Relaxed structures from a DFT study of an O vacancy near the interface of amorphous HfO2 on amorphous InGa3Zn2O8

They can include metastable forms and reference structures, such as a clean host or a free molecule. Learned potentials proposed many of the starting structures, and made any amorphous part.

A reaction's end (Ga30H2Hf40In10O159Zn20, charge +2), relaxed in r2SCAN:
261
Lattice="11 0 0 0 11 0 0 0 25.96" pbc="T T T"
Ga 0.841 4.836 0.218
O 0.657 1.344 0.383
O 4.503 5.753 0.642
Ga 1.814 9.371 0.552
O 4.3 10.987 0.65
O 0.527 8.07 0.837
O 3.453 8.457 0.875
Zn 4.795 1.879 1.021
O 10.269 5.827 0.956
In 9.773 2.423 1.124
O 7.685 9.973 1.303
Zn 7.298 0.852 1.737
O 1.84 5.51 1.672
O 7.165 5.837 1.712
Zn 7.067 7.964 1.781
In 9.786 9.808 1.836
O 1.046 10.371 1.94
Ga 1.425 1.288 2.147
Ga 4.51 9.768 2.089
O 3.176 2.024 2.186
O 6.261 2.573 2.169
Zn 5.817 4.508 2.236
Ga 0.527 6.775 2.284
O 9.014 7.779 2.305
O 0.605 3.036 2.387
In 3.487 6.759 2.435
O 9.341 0.848 2.486
O 8.894 3.711 2.549
Ga 8.899 5.595 2.526
Zn 2.646 3.836 2.704
O 5.232 8.065 2.841
O 5.771 0.034 2.991
O 1.74 7.852 3.147
O 4.259 4.907 3.349
O 3.347 10.157 3.466
O 10.596 5.796 3.56
Zn 4.067 0.991 3.719
Zn 7.643 2.786 3.687
Ga 1.516 9.651 3.734
Ga 0.184 4.07 3.903
O 10.313 9.616 3.976
O 1.182 0.745 4.071
O 8.172 6.038 4.271
In 10.1 0.768 4.526
In 9.061 7.931 4.485
Ga 6.745 10.627 4.477
O 1.924 4.281 4.555
Ga 5.443 7.86 4.71
O 7.102 8.86 4.671
O 8.022 0.965 4.937
O 3.488 6.896 4.867
O 10.235 2.957 5.023
O 6.577 3.565 5.042
Ga 3.493 5.05 5.167
O 3.691 1.951 5.274
Ga 7.218 5.173 5.538
O 1.63 9.309 5.596
O 5.898 6.415 5.714
O 5.885 0.201 5.997
In 1.923 1.2 6.032
Ga 2.769 8.012 6.13
Zn 5.077 2.88 6.164
O 4.585 8.666 6.352
O 9.736 7.878 6.451
O 10.822 0.297 6.56
Zn 0.023 9.286 6.691
Ga 7.461 1.067 6.786
Ga 10.454 3.37 6.802
O 4.095 4.51 6.84
Ga 4.756 10.344 7.139
O 1.071 2.631 7.3
O 10.537 5.122 7.286
O 7.939 5.164 7.259
Zn 5.666 7.199 7.419
O 3.048 10.986 7.414
O 6.319 2.302 7.562
O 9.1 2.279 7.563
Ga 9.123 6.588 7.613
O 2.046 7.415 7.713
O 8.323 10.714 7.794
Ga 9.935 0.596 8.218
Zn 0.938 5.859 8.256
O 7.407 7.61 8.254
O 5.786 10.373 8.649
In 7.705 3.576 8.653
O 0.394 9.802 8.667
Ga 4.22 4.635 8.776
O 4.557 6.615 8.893
Ga 7.46 9.383 8.883
Ga 2.205 10.303 8.912
Zn 1.778 2.617 9.011
Zn 5.459 1.514 9.18
O 3.777 2.841 9.153
O 10.201 6.88 9.204
Ga 2.859 7.362 9.456
O 6.031 4.581 9.613
O 2.366 5.441 9.589
O 3.473 9.146 9.591
O 1.958 0.747 9.98
O 7.196 1.992 10.049
Ga 10.724 8.662 10.012
O 9.91 0.982 10.05
In 6.333 6.615 10.2
O 8.956 9.292 10.159
O 8.871 4.139 10.431
O 6.442 8.802 10.52
O 1.339 7.822 10.61
O 1.104 3.109 10.738
Ga 9.559 5.856 10.668
Ga 4.884 9.872 10.677
O 4.857 0.7 10.812
Ga 8.303 0.886 11.017
Zn 0.492 0.421 11.144
In 3.309 1.97 11.219
O 8.153 6.821 11.228
Ga 1.825 4.764 11.368
Zn 7.161 3.433 11.47
O 3.517 4.006 11.684
O 10.992 5.319 11.669
Ga 7.971 8.744 11.729
O 5.062 6.688 11.869
O 0.096 9.597 11.887
In 10.224 3.127 11.963
O 7.733 10.625 12.236
O 4.533 9.382 12.407
O 8.271 2.079 12.499
Ga 4.688 5.069 12.512
Ga 1.123 8.033 12.503
O 10.894 1.271 12.8
O 2.125 6.325 12.845
O 2.733 0.925 12.931
O 6.213 4.123 12.908
Zn 5.679 8.049 13.198
O 1.274 3.701 13.308
O 10.571 7.383 13.402
O 7.59 8.203 13.449
Zn 10.319 10.387 13.463
Zn 3.407 10.213 13.602
O 9.7 4.196 13.767
Hf 0.264 5.511 13.834
Hf 7.372 0.769 14.06
Hf 1.444 1.914 14.079
O 2.078 8.616 14.091
O 4.327 5.223 14.386
Zn 8.84 7.268 14.558
O 5.65 2.008 14.664
Hf 3.168 6.9 14.712
O 8.889 10.644 14.75
Hf 5.826 4.005 14.944
O 4.907 7.919 14.988
O 0.529 10.887 15.087
O 8.367 2.103 15.334
O 6.082 10.602 15.267
O 7.44 5.046 15.444
O 1.664 5.637 15.373
O 2.883 2.334 15.527
O 3.307 10.519 15.525
O 10.09 5.921 15.601
O 0.146 2.355 15.657
Hf 9.268 3.964 15.763
Hf 9.878 0.841 16.095
Hf 4.551 0.979 16.069
Hf 1.562 9.49 16.144
O 7.813 7.635 16.291
Hf 6.105 8.866 16.432
O 2.651 7.666 16.624
O 10.942 8.132 16.691
O 5.51 4.054 16.972
Hf 0.684 6.246 17.049
Hf 1.785 3.029 17.143
O 10.98 4.16 17.109
Hf 7.003 5.788 17.46
O 10.107 10.403 17.517
O 5.911 1.216 17.564
O 8.468 4.347 17.638
O 5.413 7.183 17.587
Hf 9.128 8.495 17.758
O 7.494 9.724 17.829
O 9.489 1.874 17.882
O 3.506 1.995 17.919
O 4.924 9.711 17.936
O 2.142 10.152 17.887
O 2.18 4.852 18.033
O 1.012 1.771 18.508
Hf 3.665 8.065 18.451
Hf 5.339 2.897 18.676
O 8.238 6.86 18.718
Hf 10.006 3.697 18.885
O 10.728 5.819 18.905
O 1.639 7.557 19.01
H 6.289 4.831 19.092
Hf 10.089 0.453 19.23
Hf 6.4 10.946 19.179
Hf 2.689 0.546 19.304
O 10.111 8.494 19.546
O 6.963 2.108 19.7
O 3.78 6.428 19.752
Hf 1.701 5.646 19.903
O 4.651 0.976 19.977
O 3.246 9.46 20.094
O 8.362 10.839 20.094
O 0.792 10.877 20.225
O 0.65 3.913 20.294
O 8.774 4.544 20.257
O 4.469 3.584 20.393
O 9.775 2.122 20.497
Hf 9.45 6.532 20.454
Hf 0.962 8.824 20.536
H 6.947 5.26 20.757
O 6.145 9.773 20.907
O 2.417 1.776 21.069
Hf 7.808 3.014 21.256
O 0.368 6.842 21.279
O 8.047 7.709 21.32
Hf 4.497 5.406 21.387
Hf 0.564 2.299 21.53
O 6.654 4.933 21.634
O 2.496 5.5 21.785
Hf 8.122 9.661 21.786
Hf 4.273 2.045 21.949
Hf 4.37 9.1 21.857
O 10.281 9.499 21.929
O 5.284 7.206 22.031
O 2.281 8.435 22.141
O 4.242 0.021 22.495
O 6.307 2.188 22.462
O 9.075 5.715 22.501
O 4.26 3.981 22.929
O 8.785 2.735 22.998
Hf 7.256 6.763 23.007
O 0.498 3.482 23.11
Hf 1.569 6.792 23.109
O 0.456 0.939 23.203
O 7.193 8.74 23.465
O 8.672 10.77 23.479
Hf 10.664 10.174 23.755
Hf 9.676 4.369 23.875
O 3.182 1.741 24.01
O 0.3 8.22 23.982
O 4.276 8.965 23.987
O 3.112 6.37 24.331
Hf 7.123 2.209 24.431
O 5.807 5.955 24.38
O 0.278 5.799 24.525
Hf 3.928 10.898 24.56
O 6.082 0.329 24.666
Hf 1.285 2.177 24.664
O 8.428 6.689 24.78
Hf 4.134 4.478 24.867
O 1.922 10.313 24.945
O 7.989 4 24.976
Hf 7.497 9.972 25.161
Hf 4.62 7.476 25.321
O 5.429 3 25.418
Hf 10.174 7.375 25.438
O 10.658 3.488 25.523
O 2.312 3.835 25.48
O 9.606 9.45 25.515
Zn 7.162 5.511 25.812
O 8.225 1.312 25.888
O 6.284 8.384 25.939

A reaction's end (Ga30H2Hf40In10O159Zn20, charge +2), relaxed in HSE06:
261
Lattice="11 0 0 0 11 0 0 0 25.96" pbc="T T T"
O 6.306 8.387 -0.002
Ga 0.836 4.859 0.207
O 0.644 1.348 0.381
O 4.418 5.845 0.607
Ga 1.804 9.369 0.558
O 4.3 0.018 0.659
O 0.523 8.065 0.835
O 3.459 8.498 0.867
O 10.266 5.848 0.953
Zn 4.816 1.911 1.054
In 9.764 2.424 1.115
O 7.714 9.973 1.304
Zn 7.309 0.834 1.733
O 1.827 5.494 1.676
O 7.132 5.778 1.781
Zn 7.051 7.943 1.796
In 9.775 9.803 1.846
O 1.028 10.368 1.948
Ga 1.419 1.28 2.143
Ga 4.493 9.767 2.078
O 3.167 2.023 2.194
O 6.319 2.5 2.227
Ga 0.541 6.77 2.281
O 8.988 7.772 2.321
O 0.602 3.009 2.397
In 3.505 6.739 2.388
O 9.353 0.861 2.511
Ga 8.908 5.617 2.529
O 8.95 3.724 2.569
Zn 5.967 4.398 2.643
Zn 2.614 3.829 2.709
O 5.209 8.057 2.85
O 5.76 10.993 2.995
O 1.775 7.844 3.114
O 4.223 4.902 3.363
O 10.61 5.798 3.549
O 3.338 10.16 3.458
Zn 4.066 0.985 3.702
Ga 1.534 9.632 3.725
Zn 7.809 2.697 3.75
Ga 0.139 4.054 3.881
O 10.29 9.607 3.971
O 1.187 0.735 4.09
O 8.217 6.045 4.297
In 10.119 0.73 4.539
In 9.039 7.947 4.495
Ga 6.734 10.618 4.474
O 1.879 4.249 4.57
Ga 5.417 7.861 4.709
O 7.085 8.858 4.673
O 6.537 3.672 4.846
O 3.474 6.883 4.892
O 8.026 0.952 4.953
O 10.194 2.946 5.021
Ga 3.432 5.048 5.161
O 3.723 1.938 5.272
Ga 7.227 5.201 5.535
O 1.603 9.269 5.577
O 5.912 6.438 5.715
O 5.89 0.186 6
In 1.945 1.229 6.014
Zn 5.113 2.921 6.102
Ga 2.755 8.004 6.133
O 4.567 8.668 6.347
O 9.715 7.876 6.456
O 10.808 0.287 6.568
Zn 0.017 9.278 6.695
Ga 7.448 1.032 6.8
Ga 10.451 3.361 6.795
O 4.1 4.512 6.815
Ga 4.743 10.342 7.13
O 7.939 5.144 7.246
O 1.069 2.62 7.283
O 10.526 5.106 7.294
Zn 5.65 7.205 7.419
O 3.031 10.975 7.39
O 6.342 2.329 7.511
O 9.105 2.281 7.578
Ga 9.117 6.577 7.609
O 2.036 7.415 7.716
O 8.313 10.706 7.806
Ga 9.921 0.598 8.212
Zn 0.918 5.872 8.256
O 7.392 7.598 8.259
O 5.781 10.376 8.632
In 7.71 3.574 8.656
O 0.396 9.789 8.672
Ga 4.228 4.638 8.75
O 4.543 6.613 8.896
Ga 7.449 9.368 8.883
Ga 2.198 10.305 8.898
Zn 1.784 2.612 8.996
O 3.781 2.852 9.146
Zn 5.457 1.534 9.162
O 10.183 6.868 9.207
Ga 2.843 7.361 9.452
O 6.035 4.594 9.576
O 2.356 5.44 9.579
O 3.457 9.147 9.583
O 1.956 0.751 9.963
O 9.893 0.958 10.041
O 7.184 2.004 10.042
Ga 10.716 8.658 10.011
In 6.319 6.611 10.2
O 8.944 9.271 10.153
O 8.861 4.137 10.444
O 6.425 8.802 10.511
O 1.327 7.814 10.611
O 1.077 3.111 10.713
Ga 9.547 5.853 10.676
Ga 4.867 9.872 10.668
O 4.84 0.697 10.787
Ga 8.292 0.899 11.009
Zn 0.487 0.422 11.128
In 3.306 1.968 11.203
O 8.135 6.818 11.215
Ga 1.811 4.752 11.336
Zn 7.178 3.448 11.49
O 3.494 3.995 11.68
O 10.99 5.317 11.664
Ga 7.954 8.75 11.717
O 5.079 6.645 11.878
O 0.084 9.588 11.879
In 10.235 3.129 11.978
O 7.733 10.636 12.224
O 4.511 9.366 12.39
O 8.277 2.081 12.492
Ga 4.671 5.038 12.527
Ga 1.1 8.023 12.501
O 10.898 1.275 12.784
O 2.118 6.329 12.849
O 2.715 0.929 12.894
O 6.167 4.057 12.928
Zn 5.667 8.038 13.184
O 1.264 3.683 13.299
O 10.561 7.361 13.4
O 7.581 8.207 13.431
Zn 10.3 10.421 13.437
Zn 3.396 10.223 13.577
O 9.697 4.199 13.762
Hf 0.276 5.492 13.825
Hf 7.375 0.793 14.06
Hf 1.454 1.899 14.085
O 2.046 8.612 14.092
O 4.321 5.217 14.393
Zn 8.845 7.272 14.537
O 5.652 1.991 14.749
Hf 3.159 6.897 14.702
O 8.882 10.662 14.743
Hf 5.809 3.989 14.978
O 4.905 7.908 14.983
O 0.518 10.905 15.072
O 6.093 10.595 15.239
O 8.375 2.106 15.332
O 7.436 5.025 15.448
O 1.675 5.623 15.364
O 2.876 2.302 15.538
O 3.258 10.532 15.489
O 0.131 2.372 15.634
O 10.113 5.893 15.599
Hf 9.285 3.954 15.765
Hf 9.881 0.847 16.093
Hf 4.588 0.882 16.146
Hf 1.535 9.482 16.104
O 7.838 7.634 16.284
Hf 6.137 8.871 16.396
O 2.623 7.677 16.594
O 10.942 8.11 16.701
O 5.497 4.129 17.003
Hf 0.677 6.215 17.032
Hf 1.806 3.011 17.135
O 10.997 4.137 17.133
Hf 7.036 5.791 17.459
O 10.125 10.398 17.497
O 6.01 1.278 17.59
O 8.478 4.358 17.632
O 5.407 7.295 17.624
O 4.874 9.894 17.715
Hf 9.132 8.507 17.772
O 9.514 1.871 17.879
O 3.558 1.986 17.915
O 7.472 9.713 17.854
O 2.229 10.03 17.882
O 2.209 4.856 18.018
O 1.079 1.671 18.423
Hf 3.626 8.302 18.353
Hf 5.373 2.911 18.693
O 8.258 6.865 18.705
Hf 10.004 3.678 18.912
O 10.765 5.827 18.909
H 4.45 5.916 18.904
H 6.288 4.857 19.103
O 1.744 7.567 19.093
Hf 6.491 0.041 19.222
Hf 10.15 0.454 19.23
Hf 2.733 0.54 19.302
O 10.127 8.49 19.543
O 3.936 6.329 19.612
O 6.984 2.185 19.768
Hf 1.707 5.624 19.889
O 4.692 1.004 19.971
O 3.388 9.497 20.07
O 8.414 10.847 20.087
O 8.809 4.553 20.247
O 0.857 10.828 20.18
O 0.703 3.898 20.259
O 4.533 3.603 20.436
O 9.917 2.095 20.452
Hf 9.435 6.522 20.453
Hf 0.935 8.806 20.56
O 6.193 9.837 20.925
O 2.426 1.769 21.029
Hf 7.604 3.293 21.342
O 0.368 6.827 21.284
O 8.078 7.733 21.332
Hf 4.627 5.36 21.51
Hf 0.582 2.319 21.552
O 2.586 5.632 21.706
Hf 8.141 9.675 21.807
O 6.619 4.974 21.902
Hf 4.415 9.138 21.869
O 10.309 9.524 21.934
Hf 4.252 2.046 21.988
O 5.269 7.255 22.021
O 2.296 8.474 22.115
O 4.248 0.05 22.515
O 6.236 2.204 22.529
O 9.104 5.718 22.467
O 8.701 2.845 22.962
O 4.183 3.989 22.97
Hf 7.269 6.719 22.972
O 0.464 3.51 23.124
Hf 1.589 6.822 23.088
O 0.463 0.96 23.209
O 7.224 8.737 23.481
O 8.701 10.773 23.495
Hf 10.689 10.184 23.768
Hf 9.634 4.419 23.913
O 3.15 1.744 24.006
O 0.314 8.229 23.975
O 4.277 9.01 23.988
O 3.13 6.397 24.291
O 5.806 5.985 24.423
Hf 7.103 2.227 24.455
O 0.303 5.819 24.525
Hf 3.919 10.921 24.582
O 6.087 0.338 24.69
Hf 1.265 2.212 24.674
O 8.475 6.559 24.751
Hf 4.124 4.526 24.921
O 1.911 10.314 24.957
O 8.004 3.963 25.069
Hf 7.51 9.98 25.157
Hf 4.638 7.511 25.301
O 5.412 3.029 25.444
Hf 10.177 7.376 25.424
O 10.659 3.505 25.534
O 2.308 3.848 25.492
O 9.613 9.431 25.513
O 8.239 1.306 25.885
Zn 7.132 5.478 25.866

A reaction's end (Ga30H2Hf40In10O159Zn20, charge +2), relaxed in HSE06:
261
Lattice="11 0 0 0 11 0 0 0 25.96" pbc="T T T"
Ga 0.827 4.843 0.212
O 0.626 1.333 0.374
Ga 1.803 9.345 0.547
O 4.41 5.832 0.592
O 4.3 0.009 0.653
O 0.564 8.002 0.792
O 3.468 8.486 0.858
Zn 4.796 1.907 1.044
O 10.25 5.829 0.962
In 9.738 2.413 1.107
O 7.686 9.958 1.311
Zn 7.281 0.821 1.733
O 1.821 5.469 1.682
O 7.129 5.775 1.781
Zn 7.046 7.931 1.794
In 9.753 9.809 1.849
O 1.003 10.339 1.933
Ga 1.401 1.265 2.132
Ga 4.487 9.756 2.072
O 3.151 2.009 2.187
O 6.297 2.494 2.224
Ga 0.533 6.752 2.276
O 8.999 7.772 2.31
O 0.585 2.993 2.395
In 3.498 6.729 2.369
O 9.332 0.854 2.509
Ga 8.904 5.594 2.526
O 8.927 3.705 2.568
Zn 5.957 4.395 2.632
Zn 2.61 3.815 2.708
O 5.204 8.046 2.848
O 5.748 10.984 3.004
O 1.762 7.83 3.11
O 4.218 4.897 3.359
O 3.321 10.151 3.442
O 10.604 5.78 3.551
Zn 4.052 0.975 3.695
Zn 7.784 2.682 3.746
Ga 1.52 9.619 3.716
Ga 0.143 4.041 3.882
O 10.28 9.604 3.975
O 1.177 0.721 4.079
O 8.209 6.039 4.288
In 10.111 0.728 4.536
In 9.037 7.937 4.489
Ga 6.726 10.608 4.48
O 1.882 4.236 4.571
Ga 5.411 7.846 4.705
O 7.081 8.847 4.671
O 6.53 3.662 4.855
O 3.475 6.88 4.89
O 8.019 0.946 4.955
O 10.2 2.936 5.026
Ga 3.433 5.044 5.158
O 3.719 1.923 5.272
Ga 7.227 5.192 5.535
O 1.603 9.265 5.573
O 5.912 6.428 5.718
O 5.891 0.178 6.011
In 1.939 1.214 6.008
Zn 5.105 2.91 6.106
Ga 2.757 8.001 6.131
O 4.568 8.662 6.35
O 9.721 7.863 6.45
O 10.806 0.28 6.566
Zn 0.015 9.272 6.688
Ga 7.447 1.03 6.803
Ga 10.454 3.353 6.798
O 4.095 4.506 6.816
Ga 4.744 10.333 7.139
O 7.948 5.135 7.243
O 1.067 2.601 7.29
O 10.534 5.095 7.304
Zn 5.662 7.204 7.42
O 3.032 10.971 7.39
O 6.341 2.324 7.518
O 9.104 2.276 7.582
Ga 9.125 6.569 7.609
O 2.043 7.405 7.714
O 8.315 10.704 7.808
Ga 9.923 0.594 8.21
Zn 0.929 5.863 8.26
O 7.407 7.591 8.255
O 5.785 10.363 8.641
In 7.713 3.572 8.664
O 0.401 9.783 8.671
Ga 4.232 4.639 8.752
O 4.557 6.614 8.901
Ga 7.46 9.359 8.88
Ga 2.201 10.301 8.898
Zn 1.795 2.606 8.996
Zn 5.457 1.548 9.171
O 3.786 2.853 9.151
O 10.195 6.862 9.207
Ga 2.856 7.358 9.446
O 6.041 4.593 9.579
O 2.374 5.435 9.583
O 3.464 9.144 9.574
O 1.96 0.742 9.969
O 9.893 0.961 10.04
Ga 10.728 8.646 10.008
O 7.182 2.016 10.06
In 6.326 6.603 10.212
O 8.96 9.27 10.152
O 8.872 4.133 10.453
O 6.44 8.79 10.507
O 1.342 7.808 10.609
Ga 4.883 9.871 10.648
O 1.114 3.103 10.727
Ga 9.563 5.848 10.679
O 4.838 0.695 10.782
Ga 8.295 0.904 11.014
Zn 0.48 0.407 11.118
In 3.305 1.963 11.212
O 8.151 6.814 11.214
Ga 1.841 4.754 11.348
Zn 7.198 3.453 11.522
O 3.522 3.988 11.699
O 0.01 5.307 11.662
Ga 7.969 8.753 11.708
O 5.104 6.625 11.904
O 0.104 9.582 11.883
In 10.258 3.128 11.974
O 7.725 10.641 12.222
O 4.528 9.355 12.368
O 8.3 2.078 12.501
Ga 1.131 8.016 12.496
Ga 4.692 5.023 12.563
O 10.92 1.268 12.782
O 2.142 6.312 12.849
O 2.753 0.927 12.925
O 6.195 4.056 12.978
Zn 5.689 8.044 13.181
O 1.284 3.682 13.306
O 10.588 7.357 13.384
O 7.605 8.216 13.421
Zn 10.349 10.405 13.46
Zn 3.409 10.194 13.563
O 9.724 4.196 13.76
Hf 0.299 5.494 13.83
Hf 7.392 0.778 14.065
Hf 1.46 1.895 14.079
O 2.08 8.602 14.082
O 4.341 5.203 14.441
Zn 8.874 7.269 14.498
O 5.662 2.018 14.744
Hf 3.182 6.899 14.718
O 8.909 10.662 14.744
Hf 5.836 4 15.023
O 4.923 7.914 14.974
O 0.551 10.903 15.091
O 6.088 10.602 15.241
O 8.383 2.104 15.335
O 7.471 5.059 15.387
O 1.684 5.633 15.375
O 2.885 2.315 15.529
O 3.322 10.492 15.491
O 0.143 2.375 15.638
O 10.121 5.907 15.593
Hf 9.313 3.95 15.759
Hf 9.895 0.849 16.103
Hf 4.542 0.937 16.075
Hf 1.581 9.479 16.137
O 7.845 7.648 16.244
Hf 6.112 8.888 16.42
O 2.676 7.665 16.617
O 10.968 8.129 16.678
Hf 1.776 3.023 17.138
O 5.659 4.138 17.137
O 10.991 4.149 17.125
Hf 0.695 6.228 17.055
Hf 7.131 5.912 17.314
O 5.47 7.185 17.549
O 10.131 10.425 17.519
O 5.926 1.163 17.568
O 8.485 4.394 17.598
Hf 9.182 8.537 17.749
O 7.503 9.717 17.808
O 9.497 1.887 17.876
O 3.519 1.958 17.883
O 4.941 9.69 17.928
O 2.178 10.143 17.863
O 2.198 4.844 18.025
O 1.044 1.735 18.463
Hf 3.681 8.05 18.462
Hf 5.292 2.776 18.687
O 8.302 6.9 18.652
Hf 9.98 3.701 18.91
O 10.747 5.821 18.901
O 1.67 7.546 19.001
H 5.881 5.735 19.195
Hf 6.42 10.912 19.198
Hf 2.67 0.527 19.302
Hf 10.089 0.476 19.256
H 6.536 5.487 19.497
O 10.135 8.511 19.528
O 6.945 2.206 19.728
O 3.844 6.436 19.757
Hf 1.728 5.646 19.903
O 4.647 0.979 19.954
O 3.247 9.454 20.082
O 8.356 10.825 20.082
O 8.709 4.581 20.183
O 0.807 10.859 20.198
O 0.651 3.931 20.272
O 4.595 3.638 20.392
Hf 9.448 6.525 20.438
O 9.851 2.126 20.471
Hf 0.965 8.817 20.532
O 6.144 9.782 20.925
O 2.409 1.818 21.03
Hf 7.582 3.268 21.337
O 0.377 6.85 21.254
O 8.055 7.711 21.298
Hf 0.556 2.345 21.546
Hf 4.554 5.417 21.472
O 6.585 4.972 21.843
O 2.502 5.518 21.768
Hf 8.129 9.648 21.808
Hf 4.349 9.116 21.872
O 10.285 9.519 21.919
Hf 4.229 2.052 21.987
O 5.268 7.254 22.075
O 2.271 8.443 22.139
O 9.108 5.686 22.423
O 4.201 0.038 22.496
O 6.222 2.179 22.512
O 4.177 3.974 22.948
Hf 7.259 6.683 22.946
O 8.66 2.853 22.982
O 0.427 3.502 23.135
Hf 1.556 6.786 23.095
O 0.449 0.95 23.199
O 7.275 8.692 23.494
O 8.687 10.763 23.492
Hf 10.67 10.173 23.755
Hf 9.596 4.43 23.94
O 3.137 1.738 24.004
O 0.26 8.206 23.958
O 4.273 9.006 23.985
O 3.127 6.391 24.274
Hf 7.092 2.202 24.449
O 5.813 5.953 24.42
O 0.29 5.806 24.54
Hf 3.907 10.914 24.575
O 6.072 0.312 24.665
Hf 1.243 2.203 24.665
O 8.5 6.45 24.718
Hf 4.111 4.505 24.889
O 1.903 10.294 24.95
O 7.997 3.909 25.124
Hf 7.5 9.969 25.16
Hf 4.643 7.489 25.283
O 5.395 3.007 25.429
Hf 10.155 7.367 25.43
O 10.645 3.493 25.537
O 2.295 3.838 25.48
O 9.603 9.417 25.527
O 8.214 1.259 25.881
Zn 7.114 5.444 25.869
O 6.317 8.357 25.943
